Relaxed structures from a DFT study of a Si dangling bond (backed by three Si, a model of the Pb1 centre) near the interface of SiO2 on Si(001)

They can include metastable forms and reference structures, such as a clean host or a free molecule. Learned potentials proposed many of the starting structures, and made any amorphous part.

A periodic cell (H5O86Si166, charge +1), relaxed in HSE06:
257
Lattice="12.1738 0 0 0 12.1738 0 -0.3008 0.1299 29.8115" pbc="T T T"
O 0.977 8.323 0.022
O 5.981 6.076 0.125
Si 9.532 11.318 0.143
O 3.831 1.365 0.253
Si 2.468 8.953 0.405
O 10.554 10.136 0.478
Si 2.268 0.923 0.561
Si 4.485 5.557 0.636
Si 11.741 7.669 0.641
Si 5.289 1.96 0.691
Si 7.481 6.583 0.661
Si 11.919 3.91 0.751
Si 9.573 3.305 0.915
O 10.036 0.375 1.024
Si 7.374 10.631 1.036
Si 2.327 10.98 1.691
Si 3.516 7.338 1.825
Si 10.969 9.439 1.934
Si 6.071 0.112 1.961
Si 1.128 2.439 1.967
Si 12.113 5.868 1.997
Si 7.192 8.517 1.974
Si 4.82 3.751 2.082
Si 8.421 4.968 2.064
Si 9.722 1.433 2.244
Si 0.545 10.422 3.197
Si 4.152 11.549 3.179
Si 2.924 3.147 3.329
Si 1.772 6.643 3.272
Si 5.297 7.999 3.271
Si 9.074 9.143 3.323
Si 7.865 0.676 3.436
Si 6.644 4.287 3.42
Si 10.26 5.565 3.396
Si 11.618 1.808 3.492
Si 3.545 1.228 4.576
Si 1.141 8.549 4.56
Si 10.888 3.699 4.715
Si 2.37 4.923 4.735
Si 5.992 6.174 4.66
Si 4.755 9.803 4.654
Si 8.454 10.966 4.7
Si -0.039 12.115 4.743
Si 7.203 2.479 4.784
Si 9.652 7.35 4.76
Si 1.786 0.613 6.036
Si 5.337 1.829 6.024
Si 11.526 7.987 6.021
Si 2.934 9.155 5.995
Si 6.598 10.368 6.026
Si 9.072 3.069 6.076
Si 0.53 4.318 6.063
Si 4.202 5.53 6.054
Si 7.801 6.746 6.061
Si 10.275 11.564 6.069
Si 9.672 1.236 7.407
Si 1.146 2.461 7.376
Si 4.783 3.675 7.384
Si 8.429 4.905 7.406
Si 12.098 6.146 7.395
Si 3.572 7.354 7.392
Si 7.209 8.561 7.42
Si 10.884 9.759 7.431
Si 2.362 10.969 7.393
Si 5.991 12.197 7.387
Si 7.825 0.642 8.738
Si 11.497 1.864 8.748
Si 2.961 3.079 8.741
Si 10.269 5.522 8.745
Si 6.603 4.276 8.756
Si 1.751 6.734 8.752
Si 5.392 7.941 8.775
Si 9.046 9.146 8.778
Si 0.535 10.398 8.766
Si 4.177 11.575 8.754
Si -0.076 0.059 10.117
Si 3.564 1.249 10.093
Si 7.234 2.464 10.112
Si 10.897 3.697 10.105
Si 2.372 4.901 10.107
Si 5.988 6.093 10.132
Si 9.634 7.303 10.133
Si 1.123 8.552 10.096
Si 4.787 9.769 10.119
Si 8.436 11.001 10.101
Si 5.393 1.851 11.442
Si 2.949 9.14 11.441
Si 1.746 0.665 11.478
Si 9.062 3.106 11.462
Si 0.568 4.278 11.467
Si 4.168 5.497 11.514
Si 7.814 6.677 11.506
Si 11.477 7.925 11.453
Si 6.611 10.4 11.459
Si 10.258 11.63 11.453
Si 5.997 0.055 12.821
Si 9.678 1.301 12.816
Si 4.803 3.641 12.844
Si -0.035 6.102 12.802
Si 3.53 7.347 12.846
Si 7.186 8.55 12.778
Si 10.829 9.768 12.758
Si 2.33 10.963 12.76
Si 1.186 2.486 12.887
Si 8.442 4.863 12.915
Si 8.987 9.202 14.105
Si 0.498 10.322 14.077
Si 4.139 11.557 14.116
Si 7.826 0.753 14.154
Si 11.495 1.904 14.203
Si 10.354 5.509 14.175
Si 1.735 6.695 14.239
Si 5.372 7.979 14.152
Si 3.048 3.014 14.281
Si 6.574 4.224 14.274
Si 9.717 7.404 15.414
Si 8.369 11.069 15.423
Si -0.102 12.15 15.403
Si 5.973 6.166 15.477
Si 1.051 8.544 15.545
Si 4.772 9.787 15.527
Si 3.588 1.099 15.614
Si 10.922 3.714 15.628
Si 2.501 4.895 15.594
Si 7.142 2.392 15.743
Si 7.942 6.596 16.633
Si 10.281 11.432 16.708
Si 1.773 0.099 16.791
Si 2.834 9.353 16.801
Si 6.437 10.929 16.756
Si 8.885 3.559 16.875
Si 0.682 4.319 16.924
Si 11.248 8.455 16.866
Si 5.529 1.04 16.991
Si 4.305 5.572 17.002
O 8.292 5.069 17.102
O 10.737 9.951 17.228
O 2.326 10.819 17.297
O 0.402 5.768 17.607
H 4.795 4.344 17.694
H 10.039 0.14 17.88
O 7.848 7.633 17.887
O 3.081 8.419 18.135
O 6.876 10.156 18.147
O 1.26 0.757 18.186
O 1.048 3.334 18.17
O 9.22 3.11 18.413
O 11.335 7.833 18.37
Si 4.149 7.299 18.64
Si 11.702 6.342 18.835
Si 7.029 8.679 18.794
O 5.543 8.068 18.944
Si 1.579 2.082 19.035
O 10.37 5.459 18.983
Si 4.596 1.326 19.203
O 3.189 2.174 19.231
Si 9.662 4.144 19.588
O 4.309 12.01 19.813
O 3.721 6.721 20.119
O 5.62 2.108 20.184
O 0.397 6.344 20.174
O 7.831 8.828 20.183
O 0.772 1.97 20.434
O 8.397 4.638 20.432
O 10.745 3.398 20.485
H 2.119 10.998 20.61
O 6.073 5.735 20.796
O 10.58 0.863 21.142
O 7.991 1.461 21.094
H 2.407 7.951 21.075
O 8.709 11.142 21.134
Si 3.451 11.388 21.066
Si 11.526 2.186 21.174
Si 4.7 6.358 21.379
Si 6.54 2.022 21.509
Si 7.263 4.921 21.518
Si 8.113 9.693 21.519
Si 9.103 0.434 21.657
Si 0.534 6.958 21.656
O 1.72 8.043 21.741
O 4.202 10.106 21.703
O 6.711 3.516 22.099
O 11.33 7.676 22.065
O 3.338 0.354 22.213
O 5.038 7.696 22.206
O 4.001 5.234 22.3
O 6.715 9.801 22.307
O 9.183 9.021 22.502
O 5.848 1.085 22.644
O 0.774 5.692 22.634
Si 5.229 9.252 22.591
O 11.766 2.639 22.708
O 7.773 5.817 22.767
Si 4.324 1.142 23.212
O 3.881 2.688 23.179
O 9.97 4.564 23.202
Si 10.377 8.24 23.22
O 9.026 0.524 23.275
Si 3.87 4.239 23.566
Si 11.001 3.501 23.842
Si 8.956 5.641 23.85
O 9.729 7.033 24.091
Si 1.071 5.311 24.162
O 11.244 9.157 24.242
O 4.996 9.419 24.195
O 2.458 4.524 24.279
O 11.281 0.231 24.497
Si 9.835 0.934 24.598
O 4.231 0.461 24.688
O -0.084 4.313 24.717
O 5.038 4.523 24.659
O 10.098 2.517 24.75
O 1.128 6.664 25.029
O 1.683 12 24.978
O 4.812 7.055 25.166
O 8.401 5.109 25.265
Si 5.432 8.513 25.464
O 7.056 8.515 25.644
Si 0.212 12.152 25.629
Si 11.168 9.375 25.849
Si 3.076 12.282 25.762
O 9.035 0.451 25.903
Si 4.947 5.607 25.853
O 9.582 9.433 26.152
O -0.249 10.742 26.318
Si 1.114 7.37 26.473
O 2.252 8.52 26.517
O 0.309 1.302 26.602
O 11.861 8.13 26.64
O 2.905 1.393 26.745
Si 7.76 5.069 26.732
O 6.283 5.709 26.746
Si 8.067 9.271 26.658
O 3.294 11.011 26.733
O 3.686 5.224 26.77
O 4.807 8.991 26.885
O 7.452 10.753 26.903
O 7.497 3.55 27.203
Si 8.273 12.109 27.201
Si 3.31 9.486 27.253
Si 1.557 1.925 27.469
O 1.749 3.545 27.634
O 1.393 6.202 27.583
O 7.27 1.038 27.797
Si 2.481 5.001 27.805
O 8.731 5.884 27.753
O 8.156 8.476 28.064
Si 7.296 2.526 28.418
O 9.327 11.764 28.387
Si 8.748 7.149 28.787
O 1.287 1.221 28.908
O 3.02 9.397 28.851
O 5.895 2.625 29.247
H -0.16 4.275 29.153
O 3.167 5.163 29.272
O 10.262 7.425 29.346
O 8.55 2.794 29.392

A periodic cell (H5O86Si166, net moment 1 μB), relaxed in HSE06:
257
Lattice="12.1738 0 0 0 12.1738 0 -0.3008 0.1299 29.8115" pbc="T T T"
O 0.973 8.327 0.032
O 5.983 6.074 0.129
Si 9.408 11.28 0.143
O 3.817 1.384 0.25
Si 2.466 8.955 0.419
O 10.464 10.121 0.504
Si 2.267 0.925 0.569
Si 4.493 5.558 0.648
Si 5.296 1.922 0.716
Si 7.469 6.618 0.693
Si 11.732 7.682 0.655
Si 7.191 10.589 0.717
Si 11.912 3.914 0.767
Si 9.566 3.302 0.929
O 9.932 0.352 1.014
Si 2.33 10.982 1.703
Si 3.525 7.344 1.835
Si 6.115 0.081 1.941
Si 7.21 8.587 1.948
Si 10.924 9.439 1.944
Si 1.122 2.438 1.975
Si 12.108 5.876 2.008
Si 4.828 3.741 2.081
Si 8.421 4.979 2.067
Si 9.677 1.409 2.239
Si 0.528 10.418 3.187
Si 4.18 11.559 3.162
Si 2.928 3.147 3.33
Si 1.775 6.646 3.275
Si 5.329 8.014 3.252
Si 9.049 9.1 3.341
Si 7.817 0.689 3.443
Si 6.647 4.289 3.426
Si 10.257 5.564 3.41
Si 11.592 1.79 3.474
Si 3.554 1.224 4.57
Si 1.136 8.551 4.559
Si 4.759 9.806 4.643
Si 10.885 3.687 4.71
Si 2.374 4.922 4.735
Si 5.999 6.186 4.651
Si 8.445 10.963 4.678
Si -0.043 12.111 4.739
Si 7.215 2.485 4.797
Si 9.663 7.353 4.777
Si 1.788 0.613 6.025
Si 5.34 1.837 6.025
Si 4.21 5.535 6.048
Si 11.533 7.977 6.033
Si 2.938 9.159 5.985
Si 6.601 10.371 6.021
Si 9.072 3.079 6.088
Si 0.53 4.312 6.057
Si 7.808 6.742 6.066
Si 10.263 11.559 6.055
Si 9.673 1.233 7.402
Si 1.149 2.458 7.372
Si 4.783 3.679 7.383
Si 8.434 4.909 7.417
Si -0.066 6.14 7.399
Si 3.573 7.357 7.386
Si 7.209 8.563 7.416
Si 10.883 9.761 7.426
Si 2.363 10.97 7.387
Si 5.99 12.198 7.383
Si 7.826 0.642 8.735
Si 11.498 1.861 8.743
Si 2.962 3.081 8.739
Si 4.176 11.577 8.75
Si 6.604 4.276 8.758
Si 10.275 5.526 8.75
Si 1.758 6.73 8.752
Si 5.393 7.942 8.772
Si 9.046 9.147 8.775
Si 0.534 10.4 8.761
Si -0.073 0.059 10.116
Si 3.564 1.25 10.091
Si 7.235 2.462 10.112
Si 10.899 3.695 10.104
Si 2.376 4.9 10.11
Si 5.989 6.095 10.131
Si 9.639 7.307 10.135
Si 1.125 8.553 10.091
Si 4.787 9.769 10.116
Si 8.437 11.001 10.099
Si 5.394 1.849 11.442
Si 2.95 9.14 11.438
Si 1.747 0.666 11.478
Si 9.064 3.105 11.461
Si 0.57 4.278 11.467
Si 4.172 5.496 11.515
Si 7.817 6.678 11.504
Si 11.48 7.929 11.453
Si 6.612 10.401 11.457
Si 10.26 11.631 11.451
Si 9.68 1.301 12.816
Si 4.806 3.64 12.844
Si -0.033 6.103 12.801
Si 3.532 7.348 12.845
Si 7.188 8.551 12.776
Si 10.833 9.77 12.758
Si 2.332 10.964 12.759
Si 5.998 12.228 12.821
Si 1.187 2.486 12.887
Si 8.445 4.863 12.913
Si 8.989 9.202 14.104
Si 0.501 10.325 14.079
Si 4.14 11.557 14.117
Si 7.828 0.753 14.154
Si 11.496 1.904 14.204
Si 10.356 5.51 14.175
Si 1.737 6.696 14.238
Si 5.374 7.98 14.151
Si 3.05 3.014 14.281
Si 6.577 4.224 14.273
Si 9.719 7.405 15.414
Si 8.371 11.068 15.423
Si -0.1 12.152 15.406
Si 5.976 6.166 15.476
Si 1.054 8.545 15.545
Si 4.774 9.787 15.528
Si 3.589 1.099 15.615
Si 10.923 3.714 15.628
Si 2.502 4.895 15.594
Si 7.145 2.392 15.744
Si 7.943 6.598 16.633
Si 10.283 11.431 16.708
Si 1.776 0.098 16.793
Si 2.837 9.352 16.802
Si 6.439 10.928 16.756
Si 8.886 3.561 16.876
Si 0.684 4.319 16.922
Si 11.252 8.456 16.866
Si 5.531 1.04 16.991
Si 4.308 5.573 17.002
O 8.293 5.072 17.106
O 10.739 9.951 17.232
O 2.328 10.818 17.302
O 0.402 5.765 17.609
H 4.796 4.346 17.698
H 10.041 0.137 17.882
O 7.849 7.634 17.889
O 3.084 8.419 18.139
O 6.877 10.158 18.15
O 1.266 0.755 18.191
O 1.052 3.333 18.169
O 9.217 3.114 18.416
O 11.34 7.834 18.372
Si 4.153 7.298 18.641
Si 11.702 6.342 18.835
Si 7.031 8.681 18.796
O 5.546 8.068 18.949
Si 1.583 2.082 19.036
O 10.366 5.464 18.983
Si 4.6 1.326 19.204
O 3.194 2.176 19.233
Si 9.662 4.148 19.59
O 4.31 12.011 19.815
O 3.726 6.718 20.12
O 5.625 2.106 20.186
O 0.396 6.338 20.175
O 7.836 8.831 20.184
O 0.776 1.974 20.435
O 8.402 4.64 20.442
O 10.752 3.402 20.48
H 2.122 11.001 20.617
O 6.079 5.734 20.802
O 10.584 0.868 21.14
O 7.994 1.457 21.096
H 2.403 7.955 21.07
O 8.718 11.142 21.139
Si 3.454 11.391 21.072
Si 11.53 2.191 21.175
Si 4.705 6.358 21.383
Si 6.543 2.019 21.512
Si 7.267 4.92 21.528
Si 8.117 9.694 21.522
Si 9.109 0.435 21.663
Si 0.532 6.959 21.655
O 1.709 8.056 21.726
O 4.204 10.108 21.706
O 6.714 3.512 22.102
O 11.323 7.668 22.062
O 3.342 0.359 22.216
O 5.041 7.7 22.203
O 4.005 5.235 22.303
O 6.717 9.805 22.304
O 9.184 9.017 22.505
O 5.851 1.081 22.646
O 0.785 5.699 22.634
Si 5.232 9.254 22.597
O 11.769 2.649 22.706
O 7.77 5.814 22.78
Si 4.328 1.143 23.22
O 3.893 2.691 23.179
O 9.966 4.565 23.208
Si 10.379 8.236 23.224
O 9.037 0.527 23.278
Si 3.876 4.241 23.572
Si 11.003 3.505 23.845
Si 8.953 5.638 23.868
O 9.73 7.03 24.094
Si 1.077 5.316 24.165
O 11.256 9.151 24.236
O 4.998 9.42 24.197
O 2.459 4.519 24.276
O 11.295 0.237 24.49
Si 9.846 0.932 24.607
O 4.234 0.463 24.693
O -0.083 4.321 24.715
O 5.042 4.529 24.662
O 10.105 2.518 24.751
O 1.139 6.667 25.029
O 1.692 12.001 24.979
O 4.808 7.058 25.162
O 8.403 5.108 25.282
Si 5.435 8.513 25.47
O 7.058 8.512 25.637
Si 0.22 12.154 25.63
Si 11.172 9.372 25.846
Si 3.081 12.281 25.773
O 9.054 0.447 25.906
Si 4.948 5.613 25.86
O 9.586 9.423 26.131
O -0.244 10.741 26.308
Si 1.122 7.371 26.478
O 2.26 8.52 26.516
O 0.317 1.304 26.599
O 11.868 8.129 26.634
O 6.285 5.726 26.744
Si 8.072 9.269 26.654
O 3.299 11.007 26.735
O 2.908 1.392 26.75
Si 7.757 5.07 26.753
O 3.686 5.223 26.768
O 4.809 8.989 26.888
O 7.466 10.756 26.868
O 7.469 3.553 27.208
Si 8.29 12.103 27.212
Si 3.315 9.485 27.265
Si 1.56 1.924 27.481
O 1.754 3.545 27.636
O 1.397 6.199 27.581
O 7.288 1.045 27.784
Si 2.487 5 27.815
O 8.728 5.877 27.773
O 8.168 8.464 28.047
Si 7.291 2.523 28.429
O 9.341 11.748 28.386
Si 8.741 7.148 28.809
O 1.28 1.216 28.911
O 3.01 9.393 28.854
H -0.163 4.278 29.17
O 5.895 2.604 29.261
O 3.171 5.17 29.276
O 10.265 7.421 29.35
O 8.552 2.823 29.384

A periodic cell (H5O86Si166, charge -1), relaxed in HSE06:
257
Lattice="12.1738 0 0 0 12.1738 0 -0.3008 0.1299 29.8115" pbc="T T T"
O 0.974 8.33 0.05
O 5.998 6.085 0.144
Si 9.227 11.218 0.183
O 3.831 1.381 0.27
Si 2.472 8.95 0.434
Si 6.938 10.521 0.406
O 10.338 10.083 0.536
Si 2.286 0.918 0.583
Si 4.513 5.557 0.662
Si 7.469 6.671 0.727
Si 11.726 7.695 0.669
Si 5.33 1.868 0.751
Si 11.912 3.91 0.782
Si 9.563 3.285 0.934
O 9.823 0.303 1.025
Si 2.345 10.977 1.718
Si 3.542 7.344 1.849
Si 7.2 8.7 1.904
Si 6.173 12.164 1.905
Si 1.127 2.43 1.983
Si 12.108 5.879 2.015
Si 10.876 9.438 1.952
Si 4.848 3.724 2.078
Si 8.427 4.988 2.059
Si 9.641 1.376 2.235
Si 5.367 8.027 3.238
Si 0.513 10.413 3.173
Si 4.218 11.563 3.151
Si 2.941 3.143 3.33
Si 1.782 6.644 3.276
Si 6.658 4.291 3.429
Si 10.257 5.559 3.417
Si 9.016 9.078 3.354
Si 7.784 0.683 3.455
Si 11.576 1.769 3.456
Si 3.567 1.215 4.565
Si 6.008 6.193 4.644
Si 1.133 8.551 4.555
Si 4.763 9.804 4.637
Si 10.886 3.672 4.701
Si 2.38 4.918 4.734
Si 8.447 10.96 4.679
Si -0.041 12.105 4.735
Si 7.22 2.487 4.804
Si 9.664 7.348 4.786
Si 1.794 0.61 6.017
Si 5.344 1.839 6.028
Si 4.22 5.535 6.043
Si 11.537 7.967 6.035
Si 2.941 9.158 5.978
Si 6.603 10.369 6.021
Si 9.075 3.077 6.092
Si 0.532 4.302 6.05
Si 7.811 6.734 6.073
Si 10.265 11.552 6.054
Si 9.678 1.228 7.402
Si 1.154 2.452 7.37
Si 4.786 3.679 7.385
Si 8.44 4.905 7.424
Si -0.059 6.131 7.398
Si 3.576 7.355 7.382
Si 7.212 8.56 7.416
Si 10.889 9.756 7.426
Si 2.366 10.967 7.383
Si 5.993 12.196 7.383
Si 7.83 0.638 8.734
Si 11.503 1.857 8.743
Si 2.966 3.079 8.74
Si 4.179 11.575 8.749
Si 6.609 4.271 8.761
Si 10.282 5.523 8.754
Si 1.765 6.722 8.751
Si 5.397 7.938 8.771
Si 9.051 9.143 8.775
Si 0.539 10.396 8.76
Si -0.067 0.055 10.117
Si 3.568 1.246 10.091
Si 7.24 2.457 10.114
Si 10.906 3.692 10.105
Si 2.381 4.896 10.113
Si 5.994 6.091 10.132
Si 9.646 7.305 10.137
Si 1.131 8.547 10.09
Si 4.791 9.766 10.115
Si 8.443 10.998 10.099
Si 5.398 1.844 11.444
Si 2.955 9.136 11.438
Si 1.752 0.662 11.48
Si 9.07 3.101 11.462
Si 0.575 4.274 11.47
Si 4.178 5.491 11.518
Si 7.823 6.675 11.505
Si 11.487 7.926 11.455
Si 6.617 10.397 11.457
Si 10.266 11.627 11.453
Si 9.686 1.297 12.818
Si 4.812 3.635 12.847
Si -0.027 6.099 12.804
Si 3.538 7.345 12.846
Si 7.194 8.548 12.778
Si 10.841 9.768 12.762
Si 2.337 10.96 12.761
Si 6.004 12.223 12.823
Si 1.192 2.483 12.891
Si 8.451 4.859 12.915
Si 8.996 9.198 14.106
Si 0.508 10.322 14.084
Si 4.146 11.552 14.119
Si 7.835 0.749 14.157
Si 11.502 1.899 14.209
Si 10.363 5.506 14.179
Si 1.743 6.693 14.241
Si 5.38 7.977 14.153
Si 3.057 3.01 14.284
Si 6.584 4.22 14.275
Si 9.726 7.401 15.417
Si 8.378 11.064 15.426
Si -0.092 12.148 15.414
Si 5.984 6.164 15.478
Si 4.78 9.783 15.532
Si 3.597 1.095 15.619
Si 10.93 3.709 15.634
Si 2.509 4.892 15.597
Si 1.062 8.541 15.55
Si 7.152 2.389 15.746
Si 7.95 6.596 16.636
Si 10.29 11.425 16.713
Si 1.785 0.094 16.799
Si 2.845 9.349 16.807
Si 6.446 10.925 16.758
Si 8.89 3.558 16.881
Si 0.693 4.312 16.925
Si 11.259 8.451 16.87
Si 5.539 1.037 16.994
Si 4.316 5.572 17.004
O 8.299 5.07 17.113
O 10.745 9.945 17.24
O 2.334 10.814 17.31
O 0.407 5.758 17.613
H 4.804 4.347 17.704
H 10.046 0.129 17.888
O 7.857 7.631 17.894
O 3.095 8.417 18.146
O 1.282 0.752 18.201
O 1.066 3.33 18.176
O 6.884 10.156 18.154
O 9.216 3.111 18.424
O 11.348 7.828 18.377
Si 4.164 7.295 18.646
Si 11.709 6.335 18.839
Si 7.041 8.68 18.802
Si 1.598 2.08 19.044
O 10.371 5.459 18.988
O 5.557 8.066 18.957
Si 4.614 1.322 19.21
O 3.208 2.175 19.245
Si 9.669 4.143 19.597
O 4.319 12.007 19.821
O 3.738 6.711 20.124
O 5.647 2.094 20.191
O 0.403 6.326 20.178
O 7.851 8.835 20.186
O 0.789 1.972 20.442
O 10.764 3.394 20.477
O 8.416 4.636 20.457
H 2.131 11.005 20.625
O 6.093 5.73 20.809
O 8.014 1.456 21.119
H 2.413 7.94 21.068
Si 3.465 11.388 21.08
O 10.6 0.866 21.161
Si 11.543 2.191 21.186
O 8.733 11.142 21.154
Si 4.717 6.353 21.388
Si 6.558 2.012 21.524
Si 7.278 4.917 21.543
Si 8.129 9.692 21.53
Si 9.127 0.431 21.69
Si 0.538 6.954 21.656
O 1.712 8.056 21.714
O 4.213 10.101 21.706
O 6.722 3.508 22.109
O 11.326 7.662 22.055
O 3.358 0.354 22.226
O 5.053 7.697 22.201
O 4.016 5.229 22.305
O 6.725 9.803 22.302
O 9.193 9.01 22.51
O 0.798 5.7 22.639
Si 5.241 9.251 22.602
O 5.865 1.073 22.652
O 11.785 2.664 22.71
O 7.777 5.809 22.796
Si 4.343 1.137 23.232
O 3.911 2.685 23.18
O 9.969 4.561 23.219
Si 10.392 8.23 23.228
O 9.056 0.516 23.304
Si 3.888 4.235 23.577
Si 11.013 3.507 23.856
Si 8.96 5.635 23.888
O 9.744 7.025 24.097
Si 1.09 5.317 24.172
O 11.283 9.143 24.226
O 5.004 9.418 24.198
O 2.465 4.506 24.269
O 11.335 0.251 24.481
Si 9.877 0.923 24.631
O 4.255 0.46 24.703
O -0.075 4.329 24.721
O 5.052 4.527 24.664
O 10.121 2.515 24.756
O 1.164 6.667 25.03
O 1.719 11.994 24.989
O 4.809 7.055 25.145
O 8.414 5.11 25.301
Si 5.446 8.505 25.471
O 7.067 8.496 25.62
Si 0.245 12.153 25.634
Si 11.187 9.368 25.84
Si 3.105 12.276 25.791
O 9.128 0.435 25.945
Si 4.955 5.618 25.86
O 9.6 9.406 26.098
O -0.232 10.739 26.298
Si 1.144 7.374 26.482
O 2.278 8.523 26.509
O 0.343 1.301 26.603
O 11.886 8.127 26.627
Si 8.083 9.269 26.633
O 6.291 5.75 26.738
O 3.324 11.001 26.746
O 2.931 1.392 26.758
Si 7.758 5.08 26.777
O 3.692 5.221 26.762
O 7.483 10.762 26.781
O 4.821 8.972 26.887
O 7.445 3.57 27.223
Si 8.299 12.089 27.223
Si 3.334 9.478 27.28
Si 1.583 1.921 27.495
O 1.772 3.544 27.641
O 1.413 6.199 27.582
O 7.298 1.063 27.73
Si 2.504 5.001 27.825
O 8.727 5.882 27.794
O 8.19 8.465 28.021
Si 7.296 2.514 28.432
O 9.288 11.705 28.427
Si 8.741 7.164 28.826
O 1.302 1.212 28.919
O 2.998 9.374 28.855
H -0.16 4.272 29.184
O 5.913 2.571 29.282
O 3.194 5.177 29.277
O 10.276 7.422 29.35
O 8.57 2.825 29.369
